Relaxed structures from a DFT study of an adlayer of CN on Si-terminated tetragonal WSi2(112)

They can include metastable forms and reference structures, such as a clean host or a free molecule. Learned potentials proposed many of the starting structures, and made any amorphous part.

A slab (CNSi60W24), relaxed in rev-vdW-DF2 with the first 48 atoms held:
86
Lattice="12.8777 0 0 -3.2607 9.6582 0 0 0 25" pbc="T T F"
Si 3.079 3.092 6
Si 9.518 3.092 6
Si -0.154 6.311 6
Si 6.285 6.311 6
Si 3.051 9.531 6
Si 9.49 9.531 6
Si 5.51 2.3 6.67
Si 11.949 2.3 6.67
Si 2.276 5.519 6.67
Si 8.715 5.519 6.67
Si -0.957 8.739 6.67
Si 5.482 8.739 6.67
W 1.479 1.485 7.322
W 7.918 1.485 7.322
W 4.685 4.705 7.322
W 11.124 4.705 7.322
W 1.451 7.924 7.322
W 7.89 7.924 7.322
Si 3.887 0.671 7.973
Si 10.326 0.671 7.973
Si 0.654 3.89 7.973
Si 7.093 3.89 7.973
Si 3.86 7.109 7.973
Si 10.299 7.109 7.973
Si 3.085 3.098 8.643
Si 9.524 3.098 8.643
Si -0.148 6.317 8.643
Si 6.29 6.317 8.643
Si 3.057 9.537 8.643
Si 9.496 9.537 8.643
W 5.493 2.283 9.294
W 11.932 2.283 9.294
W 2.26 5.503 9.294
W 8.699 5.503 9.294
W -0.973 8.722 9.294
W 5.465 8.722 9.294
Si 1.462 1.468 9.946
Si 7.901 1.468 9.946
Si 4.668 4.688 9.946
Si 11.107 4.688 9.946
Si 1.435 7.907 9.946
Si 7.874 7.907 9.946
Si 3.893 0.676 10.616
Si 10.332 0.676 10.616
Si 0.66 3.896 10.616
Si 7.099 3.896 10.616
Si 3.866 7.115 10.616
Si 10.304 7.115 10.616
W 3.078 3.089 11.272
W 9.512 3.093 11.269
W -0.159 6.308 11.272
W 6.285 6.31 11.279
W 3.05 9.528 11.276
W 9.495 9.524 11.264
Si 5.503 2.298 11.875
Si 11.95 2.298 11.873
Si 2.265 5.517 11.875
Si 8.708 5.516 11.875
Si -0.967 8.739 11.877
Si 5.478 8.74 11.861
Si 7.912 1.449 12.767
Si 1.463 1.452 12.769
Si 4.674 4.67 12.759
Si 11.106 4.671 12.755
Si 1.436 7.891 12.761
Si 7.877 7.904 12.768
W 3.919 0.7 13.178
W 10.353 0.69 13.163
W 0.681 3.919 13.184
W 7.124 3.92 13.185
W 3.884 7.138 13.173
W 10.322 7.138 13.178
Si 3.085 3.042 13.889
Si 9.524 3.033 13.889
Si -0.151 6.263 13.89
Si 6.274 6.277 13.887
Si 3.069 9.469 13.893
Si 9.491 9.486 13.886
Si 5.728 2.192 14.368
Si 12.09 2.228 14.36
Si 2.501 5.424 14.364
Si 8.906 5.432 14.369
Si -0.749 8.642 14.374
Si 5.683 8.636 14.464
C 5.575 8.648 16.317
N 5.541 8.693 17.482

A slab (CNSi60W24), relaxed in rev-vdW-DF2 with the first 48 atoms held:
86
Lattice="12.8777 0 0 -3.2607 9.6582 0 0 0 25" pbc="T T F"
Si 3.079 3.092 6
Si 9.518 3.092 6
Si -0.154 6.311 6
Si 6.285 6.311 6
Si 3.051 9.531 6
Si 9.49 9.531 6
Si 5.51 2.3 6.67
Si 11.949 2.3 6.67
Si 2.276 5.519 6.67
Si 8.715 5.519 6.67
Si -0.957 8.739 6.67
Si 5.482 8.739 6.67
W 1.479 1.485 7.322
W 7.918 1.485 7.322
W 4.685 4.705 7.322
W 11.124 4.705 7.322
W 1.451 7.924 7.322
W 7.89 7.924 7.322
Si 3.887 0.671 7.973
Si 10.326 0.671 7.973
Si 0.654 3.89 7.973
Si 7.093 3.89 7.973
Si 3.86 7.109 7.973
Si 10.299 7.109 7.973
Si 3.085 3.098 8.643
Si 9.524 3.098 8.643
Si -0.148 6.317 8.643
Si 6.29 6.317 8.643
Si 3.057 9.537 8.643
Si 9.496 9.537 8.643
W 5.493 2.283 9.294
W 11.932 2.283 9.294
W 2.26 5.503 9.294
W 8.699 5.503 9.294
W -0.973 8.722 9.294
W 5.465 8.722 9.294
Si 1.462 1.468 9.946
Si 7.901 1.468 9.946
Si 4.668 4.688 9.946
Si 11.107 4.688 9.946
Si 1.435 7.907 9.946
Si 7.874 7.907 9.946
Si 3.893 0.676 10.616
Si 10.332 0.676 10.616
Si 0.66 3.896 10.616
Si 7.099 3.896 10.616
Si 3.866 7.115 10.616
Si 10.304 7.115 10.616
W 3.081 3.075 11.299
W 9.51 3.09 11.274
W -0.16 6.312 11.273
W 6.277 6.306 11.274
W 3.03 9.531 11.287
W 9.499 9.527 11.292
Si 5.524 2.291 11.885
Si 11.947 2.296 11.884
Si 2.27 5.517 11.889
Si 8.707 5.511 11.867
Si -0.946 8.724 11.877
Si 5.47 8.744 11.886
Si 1.447 1.481 12.738
Si 4.655 4.714 12.722
Si 11.085 4.686 12.739
Si 7.846 7.906 12.738
Si 7.882 1.481 12.781
Si 1.411 7.905 12.784
W 10.349 0.709 13.181
W 0.686 3.927 13.182
W 7.14 3.943 13.176
W 3.899 7.136 13.177
W 10.325 7.115 13.173
W 3.93 0.696 13.288
Si 3.011 3.118 13.906
Si 9.461 3.102 13.893
Si -0.211 6.31 13.887
Si 6.249 6.328 13.89
Si 3.063 9.542 13.886
Si 9.364 9.568 13.893
Si 11.806 2.594 14.394
Si 5.381 2.688 14.382
Si 8.63 5.731 14.368
Si 2.145 5.801 14.404
Si -1.342 8.912 14.418
Si 5.455 8.879 14.413
C 3.431 0.211 15.207
N -0.537 9.327 16.058

A slab (C4N4Si60W24), relaxed in rev-vdW-DF2 with the first 48 atoms held:
92
Lattice="12.8777 0 0 -3.2607 9.6582 0 0 0 25" pbc="T T F"
Si 3.079 3.092 6
Si 9.518 3.092 6
Si -0.154 6.311 6
Si 6.285 6.311 6
Si 3.051 9.531 6
Si 9.49 9.531 6
Si 5.51 2.3 6.67
Si 11.949 2.3 6.67
Si 2.276 5.519 6.67
Si 8.715 5.519 6.67
Si -0.957 8.739 6.67
Si 5.482 8.739 6.67
W 1.479 1.485 7.322
W 7.918 1.485 7.322
W 4.685 4.705 7.322
W 11.124 4.705 7.322
W 1.451 7.924 7.322
W 7.89 7.924 7.322
Si 3.887 0.671 7.973
Si 10.326 0.671 7.973
Si 0.654 3.89 7.973
Si 7.093 3.89 7.973
Si 3.86 7.109 7.973
Si 10.299 7.109 7.973
Si 3.085 3.098 8.643
Si 9.524 3.098 8.643
Si -0.148 6.317 8.643
Si 6.29 6.317 8.643
Si 3.057 9.537 8.643
Si 9.496 9.537 8.643
W 5.493 2.283 9.294
W 11.932 2.283 9.294
W 2.26 5.503 9.294
W 8.699 5.503 9.294
W -0.973 8.722 9.294
W 5.465 8.722 9.294
Si 1.462 1.468 9.946
Si 7.901 1.468 9.946
Si 4.668 4.688 9.946
Si 11.107 4.688 9.946
Si 1.435 7.907 9.946
Si 7.874 7.907 9.946
Si 3.893 0.676 10.616
Si 10.332 0.676 10.616
Si 0.66 3.896 10.616
Si 7.099 3.896 10.616
Si 3.866 7.115 10.616
Si 10.304 7.115 10.616
W 3.081 3.096 11.284
W 9.528 3.061 11.282
W -0.158 6.309 11.272
W 6.266 6.334 11.313
W 3.059 9.508 11.295
W 9.47 9.528 11.299
Si 5.511 2.294 11.867
Si 11.942 2.294 11.868
Si 2.263 5.514 11.895
Si 8.719 5.514 11.878
Si -0.964 8.732 11.879
Si 5.464 8.761 11.873
Si 1.476 1.465 12.729
Si 4.666 4.659 12.734
Si 11.118 4.662 12.747
Si 7.915 7.897 12.715
Si 7.913 1.446 12.773
Si 1.424 7.87 12.76
W 0.658 3.899 13.134
W 3.909 0.693 13.173
W 7.135 3.889 13.154
W 10.333 7.138 13.197
W 10.361 0.722 13.292
W 3.869 7.152 13.296
Si 3.141 2.981 13.896
Si 9.538 3.059 13.876
Si 6.319 6.122 13.906
Si -0.157 6.235 13.889
Si 3.021 9.511 13.877
Si 9.529 9.496 13.896
Si 8.988 5.364 14.367
Si 5.828 8.333 14.371
Si -0.672 8.607 14.377
Si -0.587 2.188 14.496
Si 5.804 2.158 14.495
Si 2.328 5.111 14.473
C 9.883 0.239 15.231
C 3.357 6.622 15.193
N 2.809 5.937 16.056
N 6.112 9.148 16.054
C 5.65 2.167 16.336
C 12.105 2.183 16.338
N 5.573 2.224 17.499
N 12.004 2.222 17.5

A slab (C4N4Si60W24), relaxed in rev-vdW-DF2 with the first 48 atoms held:
92
Lattice="12.8777 0 0 -3.2607 9.6582 0 0 0 25" pbc="T T F"
Si 3.079 3.092 6
Si 9.518 3.092 6
Si -0.154 6.311 6
Si 6.285 6.311 6
Si 3.051 9.531 6
Si 9.49 9.531 6
Si 5.51 2.3 6.67
Si 11.949 2.3 6.67
Si 2.276 5.519 6.67
Si 8.715 5.519 6.67
Si -0.957 8.739 6.67
Si 5.482 8.739 6.67
W 1.479 1.485 7.322
W 7.918 1.485 7.322
W 4.685 4.705 7.322
W 11.124 4.705 7.322
W 1.451 7.924 7.322
W 7.89 7.924 7.322
Si 3.887 0.671 7.973
Si 10.326 0.671 7.973
Si 0.654 3.89 7.973
Si 7.093 3.89 7.973
Si 3.86 7.109 7.973
Si 10.299 7.109 7.973
Si 3.085 3.098 8.643
Si 9.524 3.098 8.643
Si -0.148 6.317 8.643
Si 6.29 6.317 8.643
Si 3.057 9.537 8.643
Si 9.496 9.537 8.643
W 5.493 2.283 9.294
W 11.932 2.283 9.294
W 2.26 5.503 9.294
W 8.699 5.503 9.294
W -0.973 8.722 9.294
W 5.465 8.722 9.294
Si 1.462 1.468 9.946
Si 7.901 1.468 9.946
Si 4.668 4.688 9.946
Si 11.107 4.688 9.946
Si 1.435 7.907 9.946
Si 7.874 7.907 9.946
Si 3.893 0.676 10.616
Si 10.332 0.676 10.616
Si 0.66 3.896 10.616
Si 7.099 3.896 10.616
Si 3.866 7.115 10.616
Si 10.304 7.115 10.616
W 3.084 3.101 11.277
W 9.518 3.092 11.268
W -0.157 6.311 11.266
W 6.27 6.318 11.286
W 3.059 9.515 11.291
W 9.495 9.522 11.272
Si 5.504 2.301 11.871
Si 11.941 2.289 11.862
Si 2.266 5.523 11.895
Si 8.712 5.517 11.867
Si -0.961 8.73 11.873
Si 5.479 8.744 11.875
Si 7.887 7.911 12.735
Si 1.447 1.455 12.765
Si 7.924 1.461 12.755
Si 4.68 4.674 12.768
Si 11.107 4.668 12.757
Si 1.427 7.877 12.792
W 10.356 0.689 13.137
W 0.646 3.893 13.133
W 3.906 0.69 13.172
W 7.125 3.905 13.173
W 10.323 7.137 13.199
W 3.891 7.154 13.289
Si 3.116 2.984 13.878
Si 9.53 2.999 13.896
Si -0.156 6.263 13.881
Si 6.305 6.266 13.884
Si 3.057 9.514 13.875
Si 9.454 9.511 13.895
Si 8.88 5.408 14.336
Si -0.829 8.719 14.364
Si 5.774 2.157 14.497
Si 12.07 2.265 14.471
Si 2.331 5.142 14.455
Si 5.812 8.633 14.491
C 3.387 6.63 15.198
N 2.823 5.947 16.049
C 5.594 2.199 16.332
C 11.998 2.245 16.316
C 5.667 8.598 16.331
N 5.489 2.28 17.492
N 11.986 2.285 17.483
N 5.6 8.593 17.496

A slab (C4N4Si60W24), relaxed in rev-vdW-DF2 with the first 48 atoms held:
92
Lattice="12.8777 0 0 -3.2607 9.6582 0 0 0 25" pbc="T T F"
Si 3.079 3.092 6
Si 9.518 3.092 6
Si -0.154 6.311 6
Si 6.285 6.311 6
Si 3.051 9.531 6
Si 9.49 9.531 6
Si 5.51 2.3 6.67
Si 11.949 2.3 6.67
Si 2.276 5.519 6.67
Si 8.715 5.519 6.67
Si -0.957 8.739 6.67
Si 5.482 8.739 6.67
W 1.479 1.485 7.322
W 7.918 1.485 7.322
W 4.685 4.705 7.322
W 11.124 4.705 7.322
W 1.451 7.924 7.322
W 7.89 7.924 7.322
Si 3.887 0.671 7.973
Si 10.326 0.671 7.973
Si 0.654 3.89 7.973
Si 7.093 3.89 7.973
Si 3.86 7.109 7.973
Si 10.299 7.109 7.973
Si 3.085 3.098 8.643
Si 9.524 3.098 8.643
Si -0.148 6.317 8.643
Si 6.29 6.317 8.643
Si 3.057 9.537 8.643
Si 9.496 9.537 8.643
W 5.493 2.283 9.294
W 11.932 2.283 9.294
W 2.26 5.503 9.294
W 8.699 5.503 9.294
W -0.973 8.722 9.294
W 5.465 8.722 9.294
Si 1.462 1.468 9.946
Si 7.901 1.468 9.946
Si 4.668 4.688 9.946
Si 11.107 4.688 9.946
Si 1.435 7.907 9.946
Si 7.874 7.907 9.946
Si 3.893 0.676 10.616
Si 10.332 0.676 10.616
Si 0.66 3.896 10.616
Si 7.099 3.896 10.616
Si 3.866 7.115 10.616
Si 10.304 7.115 10.616
W 3.081 3.096 11.285
W 9.528 3.061 11.282
W -0.158 6.309 11.272
W 6.266 6.334 11.313
W 3.059 9.508 11.295
W 9.47 9.528 11.298
Si 5.511 2.295 11.867
Si 11.943 2.295 11.868
Si 2.263 5.514 11.894
Si 8.719 5.515 11.879
Si -0.964 8.732 11.879
Si 5.464 8.761 11.873
Si 1.475 1.464 12.729
Si 4.665 4.659 12.735
Si 11.119 4.662 12.746
Si 7.915 7.897 12.715
Si 7.913 1.446 12.774
Si 1.424 7.87 12.76
W 0.659 3.9 13.134
W 3.909 0.693 13.173
W 7.134 3.89 13.154
W 10.333 7.138 13.197
W 10.361 0.722 13.293
W 3.869 7.152 13.296
Si 3.138 2.98 13.896
Si 9.538 3.06 13.876
Si 6.319 6.122 13.905
Si -0.156 6.234 13.889
Si 3.022 9.511 13.877
Si 9.529 9.496 13.896
Si 8.989 5.364 14.368
Si 5.828 8.333 14.371
Si -0.67 8.606 14.377
Si -0.586 2.187 14.496
Si 5.803 2.159 14.495
Si 2.333 5.114 14.469
C 9.885 0.238 15.231
C 3.358 6.624 15.195
N 2.811 5.937 16.057
N 6.114 9.147 16.054
C 5.647 2.171 16.336
C 12.114 2.175 16.338
N 5.568 2.235 17.499
N 12.018 2.211 17.501

A slab (C4N4Si60W24), relaxed in rev-vdW-DF2 with the first 48 atoms held:
92
Lattice="12.8777 0 0 -3.2607 9.6582 0 0 0 25" pbc="T T F"
Si 3.079 3.092 6
Si 9.518 3.092 6
Si -0.154 6.311 6
Si 6.285 6.311 6
Si 3.051 9.531 6
Si 9.49 9.531 6
Si 5.51 2.3 6.67
Si 11.949 2.3 6.67
Si 2.276 5.519 6.67
Si 8.715 5.519 6.67
Si -0.957 8.739 6.67
Si 5.482 8.739 6.67
W 1.479 1.485 7.322
W 7.918 1.485 7.322
W 4.685 4.705 7.322
W 11.124 4.705 7.322
W 1.451 7.924 7.322
W 7.89 7.924 7.322
Si 3.887 0.671 7.973
Si 10.326 0.671 7.973
Si 0.654 3.89 7.973
Si 7.093 3.89 7.973
Si 3.86 7.109 7.973
Si 10.299 7.109 7.973
Si 3.085 3.098 8.643
Si 9.524 3.098 8.643
Si -0.148 6.317 8.643
Si 6.29 6.317 8.643
Si 3.057 9.537 8.643
Si 9.496 9.537 8.643
W 5.493 2.283 9.294
W 11.932 2.283 9.294
W 2.26 5.503 9.294
W 8.699 5.503 9.294
W -0.973 8.722 9.294
W 5.465 8.722 9.294
Si 1.462 1.468 9.946
Si 7.901 1.468 9.946
Si 4.668 4.688 9.946
Si 11.107 4.688 9.946
Si 1.435 7.907 9.946
Si 7.874 7.907 9.946
Si 3.893 0.676 10.616
Si 10.332 0.676 10.616
Si 0.66 3.896 10.616
Si 7.099 3.896 10.616
Si 3.866 7.115 10.616
Si 10.304 7.115 10.616
W 3.09 3.062 11.281
W 9.529 3.062 11.281
W -0.164 6.325 11.287
W 6.275 6.325 11.287
W 3.037 9.53 11.301
W 9.476 9.53 11.301
Si 5.511 2.303 11.871
Si 11.95 2.303 11.871
Si 2.274 5.51 11.868
Si 8.713 5.51 11.868
Si -0.977 8.74 11.885
Si 5.462 8.74 11.886
Si 1.48 1.462 12.749
Si 7.919 1.462 12.748
Si 4.68 4.657 12.745
Si 11.118 4.657 12.744
Si 1.432 7.892 12.736
Si 7.87 7.892 12.737
W 0.701 3.906 13.154
W 7.139 3.906 13.154
W 3.856 7.127 13.184
W 10.296 7.126 13.184
W 3.908 0.711 13.289
W 10.347 0.711 13.289
Si 3.113 3.066 13.882
Si 9.551 3.065 13.882
Si -0.122 6.165 13.889
Si 6.319 6.166 13.889
Si 3.056 9.485 13.89
Si 9.495 9.485 13.89
Si 2.491 5.388 14.355
Si 8.93 5.387 14.355
Si -0.785 8.331 14.434
Si 5.651 8.331 14.437
Si -0.582 2.172 14.487
Si 5.856 2.173 14.487
C 3.439 0.194 15.212
C 9.878 0.193 15.211
N -0.347 9.137 16.061
N 6.09 9.137 16.06
C 5.663 2.207 16.327
C 12.101 2.205 16.326
N 5.547 2.286 17.485
N 11.984 2.284 17.485

A slab (C6N6Si60W24), relaxed in rev-vdW-DF2 with the first 48 atoms held:
96
Lattice="12.8777 0 0 -3.2607 9.6582 0 0 0 25" pbc="T T F"
Si 3.079 3.092 6
Si 9.518 3.092 6
Si -0.154 6.311 6
Si 6.285 6.311 6
Si 3.051 9.531 6
Si 9.49 9.531 6
Si 5.51 2.3 6.67
Si 11.949 2.3 6.67
Si 2.276 5.519 6.67
Si 8.715 5.519 6.67
Si -0.957 8.739 6.67
Si 5.482 8.739 6.67
W 1.479 1.485 7.322
W 7.918 1.485 7.322
W 4.685 4.705 7.322
W 11.124 4.705 7.322
W 1.451 7.924 7.322
W 7.89 7.924 7.322
Si 3.887 0.671 7.973
Si 10.326 0.671 7.973
Si 0.654 3.89 7.973
Si 7.093 3.89 7.973
Si 3.86 7.109 7.973
Si 10.299 7.109 7.973
Si 3.085 3.098 8.643
Si 9.524 3.098 8.643
Si -0.148 6.317 8.643
Si 6.29 6.317 8.643
Si 3.057 9.537 8.643
Si 9.496 9.537 8.643
W 5.493 2.283 9.294
W 11.932 2.283 9.294
W 2.26 5.503 9.294
W 8.699 5.503 9.294
W -0.973 8.722 9.294
W 5.465 8.722 9.294
Si 1.462 1.468 9.946
Si 7.901 1.468 9.946
Si 4.668 4.688 9.946
Si 11.107 4.688 9.946
Si 1.435 7.907 9.946
Si 7.874 7.907 9.946
Si 3.893 0.676 10.616
Si 10.332 0.676 10.616
Si 0.66 3.896 10.616
Si 7.099 3.896 10.616
Si 3.866 7.115 10.616
Si 10.304 7.115 10.616
W 3.078 3.108 11.277
W 9.517 3.108 11.276
W -0.166 6.316 11.284
W 6.273 6.316 11.284
W 3.066 9.507 11.283
W 9.505 9.507 11.283
Si 5.505 2.293 11.871
Si 11.944 2.293 11.871
Si 2.267 5.519 11.907
Si 8.706 5.519 11.907
Si -0.957 8.743 11.882
Si 5.482 8.743 11.882
Si 1.474 1.451 12.764
Si 7.914 1.451 12.764
Si 4.667 4.674 12.755
Si 11.106 4.674 12.755
Si 1.448 7.896 12.754
Si 7.886 7.896 12.754
W 3.922 0.684 13.13
W 10.36 0.684 13.13
W 0.65 3.892 13.144
W 7.089 3.892 13.144
W 3.888 7.156 13.287
W 10.327 7.156 13.287
Si 3.134 2.952 13.888
Si 9.573 2.952 13.888
Si -0.148 6.257 13.878
Si 6.291 6.257 13.878
Si 3.04 9.518 13.881
Si 9.478 9.518 13.882
Si -0.694 2.185 14.502
Si 5.744 2.185 14.502
Si 2.346 5.109 14.468
Si 8.784 5.109 14.469
Si -0.602 8.622 14.498
Si 5.837 8.622 14.498
C 3.377 6.625 15.195
C 9.816 6.625 15.196
N 2.829 5.937 16.05
N 9.267 5.937 16.05
C 5.599 2.171 16.338
C 12.039 2.171 16.338
C -0.757 8.594 16.332
C 5.682 8.594 16.332
N 5.517 2.221 17.501
N 11.958 2.22 17.501
N -0.852 8.602 17.496
N 5.589 8.602 17.496

A slab (C6N6Si60W24), relaxed in rev-vdW-DF2 with the first 48 atoms held:
96
Lattice="12.8777 0 0 -3.2607 9.6582 0 0 0 25" pbc="T T F"
Si 3.079 3.092 6
Si 9.518 3.092 6
Si -0.154 6.311 6
Si 6.285 6.311 6
Si 3.051 9.531 6
Si 9.49 9.531 6
Si 5.51 2.3 6.67
Si 11.949 2.3 6.67
Si 2.276 5.519 6.67
Si 8.715 5.519 6.67
Si -0.957 8.739 6.67
Si 5.482 8.739 6.67
W 1.479 1.485 7.322
W 7.918 1.485 7.322
W 4.685 4.705 7.322
W 11.124 4.705 7.322
W 1.451 7.924 7.322
W 7.89 7.924 7.322
Si 3.887 0.671 7.973
Si 10.326 0.671 7.973
Si 0.654 3.89 7.973
Si 7.093 3.89 7.973
Si 3.86 7.109 7.973
Si 10.299 7.109 7.973
Si 3.085 3.098 8.643
Si 9.524 3.098 8.643
Si -0.148 6.317 8.643
Si 6.29 6.317 8.643
Si 3.057 9.537 8.643
Si 9.496 9.537 8.643
W 5.493 2.283 9.294
W 11.932 2.283 9.294
W 2.26 5.503 9.294
W 8.699 5.503 9.294
W -0.973 8.722 9.294
W 5.465 8.722 9.294
Si 1.462 1.468 9.946
Si 7.901 1.468 9.946
Si 4.668 4.688 9.946
Si 11.107 4.688 9.946
Si 1.435 7.907 9.946
Si 7.874 7.907 9.946
Si 3.893 0.676 10.616
Si 10.332 0.676 10.616
Si 0.66 3.896 10.616
Si 7.099 3.896 10.616
Si 3.866 7.115 10.616
Si 10.304 7.115 10.616
W 3.076 3.076 11.309
W 9.515 3.103 11.282
W -0.171 6.323 11.306
W 6.277 6.307 11.285
W 3.034 9.524 11.302
W 9.512 9.507 11.292
Si 5.509 2.302 11.872
Si 11.936 2.271 11.861
Si 8.699 5.516 11.891
Si 5.493 8.739 11.869
Si -0.97 8.76 11.876
Si 2.281 5.487 12.024
Si 7.923 1.46 12.698
Si 4.694 4.721 12.731
Si 1.494 7.889 12.705
Si 1.48 1.442 12.805
Si 11.076 4.658 12.758
Si 7.865 7.889 12.763
W 10.339 0.674 13.125
W 7.107 3.893 13.14
W 0.615 3.864 13.19
W 3.928 7.175 13.227
W 3.931 0.692 13.279
W 10.3 7.151 13.294
Si 9.548 2.948 13.89
Si 3.284 3.05 13.873
Si -0.11 6.144 13.852
Si 6.304 6.261 13.886
Si 3.107 9.503 13.889
Si 9.447 9.514 13.879
Si -0.622 8.326 14.385
Si 5.914 2.147 14.518
Si 12.078 2.147 14.481
Si 8.781 5.115 14.462
Si 5.809 8.616 14.505
C 3.239 6.389 14.942
Si 1.883 4.469 15.102
C 3.455 0.23 15.22
C 9.813 6.614 15.2
N 2.736 5.797 15.893
N -0.329 9.145 16.044
N 9.282 5.913 16.059
C 5.627 2.174 16.344
C 12.007 2.189 16.325
C 5.694 8.553 16.345
N 5.422 2.252 17.49
N 11.997 2.272 17.489
N 5.633 8.545 17.51

A slab (C6N6Si60W24), relaxed in rev-vdW-DF2 with the first 48 atoms held:
96
Lattice="12.8777 0 0 -3.2607 9.6582 0 0 0 25" pbc="T T F"
Si 3.079 3.092 6
Si 9.518 3.092 6
Si -0.154 6.311 6
Si 6.285 6.311 6
Si 3.051 9.531 6
Si 9.49 9.531 6
Si 5.51 2.3 6.67
Si 11.949 2.3 6.67
Si 2.276 5.519 6.67
Si 8.715 5.519 6.67
Si -0.957 8.739 6.67
Si 5.482 8.739 6.67
W 1.479 1.485 7.322
W 7.918 1.485 7.322
W 4.685 4.705 7.322
W 11.124 4.705 7.322
W 1.451 7.924 7.322
W 7.89 7.924 7.322
Si 3.887 0.671 7.973
Si 10.326 0.671 7.973
Si 0.654 3.89 7.973
Si 7.093 3.89 7.973
Si 3.86 7.109 7.973
Si 10.299 7.109 7.973
Si 3.085 3.098 8.643
Si 9.524 3.098 8.643
Si -0.148 6.317 8.643
Si 6.29 6.317 8.643
Si 3.057 9.537 8.643
Si 9.496 9.537 8.643
W 5.493 2.283 9.294
W 11.932 2.283 9.294
W 2.26 5.503 9.294
W 8.699 5.503 9.294
W -0.973 8.722 9.294
W 5.465 8.722 9.294
Si 1.462 1.468 9.946
Si 7.901 1.468 9.946
Si 4.668 4.688 9.946
Si 11.107 4.688 9.946
Si 1.435 7.907 9.946
Si 7.874 7.907 9.946
Si 3.893 0.676 10.616
Si 10.332 0.676 10.616
Si 0.66 3.896 10.616
Si 7.099 3.896 10.616
Si 3.866 7.115 10.616
Si 10.304 7.115 10.616
W 3.106 3.073 11.312
W 9.49 3.106 11.284
W -0.159 6.329 11.265
W 6.29 6.292 11.29
W 3.03 9.545 11.28
W 9.502 9.532 11.277
Si 5.54 2.277 11.886
Si 11.946 2.3 11.874
Si 2.268 5.521 11.879
Si 8.705 5.516 11.868
Si -0.963 8.726 11.904
Si 5.476 8.752 11.87
Si 1.443 1.472 12.723
Si 4.654 4.731 12.722
Si 11.086 4.7 12.736
Si 7.885 1.466 12.817
Si 1.412 7.901 12.765
Si 7.866 7.918 12.754
W 10.337 0.691 13.136
W 0.641 3.929 13.136
W 3.878 7.134 13.135
W 10.303 7.112 13.137
W 3.929 0.678 13.296
W 7.149 3.933 13.299
Si 2.87 3.15 13.919
Si 9.521 3.072 13.873
Si -0.229 6.273 13.879
Si 6.226 6.352 13.896
Si 3.056 9.479 13.879
Si 9.364 9.609 13.891
Si 5.088 2.657 14.372
Si 11.841 2.557 14.506
Si 2.113 5.849 14.489
Si 8.651 5.794 14.502
Si -1.366 8.776 14.479
Si 5.45 8.885 14.489
C 3.403 0.157 15.196
C 6.683 3.407 15.232
N 5.934 2.891 16.047
N -0.54 9.264 16.057
C 11.852 2.37 16.337
C 2.09 5.735 16.326
C 8.615 5.65 16.338
C 5.389 8.831 16.328
N 11.921 2.257 17.497
N 8.631 5.567 17.502
N 2.125 5.683 17.492
N 5.381 8.832 17.495

A slab (C8N8Si60W24), relaxed in rev-vdW-DF2 with the first 48 atoms held:
100
Lattice="12.8777 0 0 -3.2607 9.6582 0 0 0 25" pbc="T T F"
Si 3.079 3.092 6
Si 9.518 3.092 6
Si -0.154 6.311 6
Si 6.285 6.311 6
Si 3.051 9.531 6
Si 9.49 9.531 6
Si 5.51 2.3 6.67
Si 11.949 2.3 6.67
Si 2.276 5.519 6.67
Si 8.715 5.519 6.67
Si -0.957 8.739 6.67
Si 5.482 8.739 6.67
W 1.479 1.485 7.322
W 7.918 1.485 7.322
W 4.685 4.705 7.322
W 11.124 4.705 7.322
W 1.451 7.924 7.322
W 7.89 7.924 7.322
Si 3.887 0.671 7.973
Si 10.326 0.671 7.973
Si 0.654 3.89 7.973
Si 7.093 3.89 7.973
Si 3.86 7.109 7.973
Si 10.299 7.109 7.973
Si 3.085 3.098 8.643
Si 9.524 3.098 8.643
Si -0.148 6.317 8.643
Si 6.29 6.317 8.643
Si 3.057 9.537 8.643
Si 9.496 9.537 8.643
W 5.493 2.283 9.294
W 11.932 2.283 9.294
W 2.26 5.503 9.294
W 8.699 5.503 9.294
W -0.973 8.722 9.294
W 5.465 8.722 9.294
Si 1.462 1.468 9.946
Si 7.901 1.468 9.946
Si 4.668 4.688 9.946
Si 11.107 4.688 9.946
Si 1.435 7.907 9.946
Si 7.874 7.907 9.946
Si 3.893 0.676 10.616
Si 10.332 0.676 10.616
Si 0.66 3.896 10.616
Si 7.099 3.896 10.616
Si 3.866 7.115 10.616
Si 10.304 7.115 10.616
W 3.092 3.127 11.274
W 9.542 3.051 11.319
W 6.291 6.335 11.328
W 3.051 9.529 11.28
W 9.477 9.529 11.25
W -0.138 6.319 11.391
Si 5.544 2.271 11.858
Si 11.958 2.261 11.875
Si 8.662 5.448 11.949
Si 5.461 8.763 11.851
Si 2.24 5.536 12.013
Si -1.039 8.742 12.036
Si 1.494 1.467 12.484
Si 4.71 4.811 12.548
Si 7.948 7.885 12.574
Si 11.205 4.64 12.677
Si 1.423 7.933 12.744
Si 7.877 1.437 12.785
W 10.242 7.002 13.098
W 10.384 0.677 13.234
W 3.884 0.759 13.162
W 0.753 3.816 13.204
W 7.158 3.817 13.225
W 3.873 7.245 13.236
Si 9.492 2.914 13.946
Si 2.869 9.602 13.87
Si 4.885 2.919 14.139
Si 6.135 6.897 14.083
Si -0.479 6.91 14.235
Si 2.937 4.48 14.346
Si -0.49 1.913 14.362
C 7.043 8.561 14.433
Si 9.476 5.152 14.549
Si 5.138 9.227 14.545
Si 2.289 2.134 14.63
C 0.187 4.831 14.836
C 6.848 4.965 14.841
Si 9.601 8.437 14.878
C 3.324 6.444 15.025
Si -0.276 9.064 15.102
N 8.023 9.173 15.147
C 0.911 1.101 15.315
N 6.508 5.915 15.542
N -0.199 5.692 15.594
N -2.051 9.463 15.601
N 3 5.583 15.825
C 9.487 5.157 16.396
C 5.066 9.529 16.357
C 0.652 8.971 16.694
N 8.268 0.149 17.488
N 9.543 5.202 17.561
N 1.347 8.9 17.628
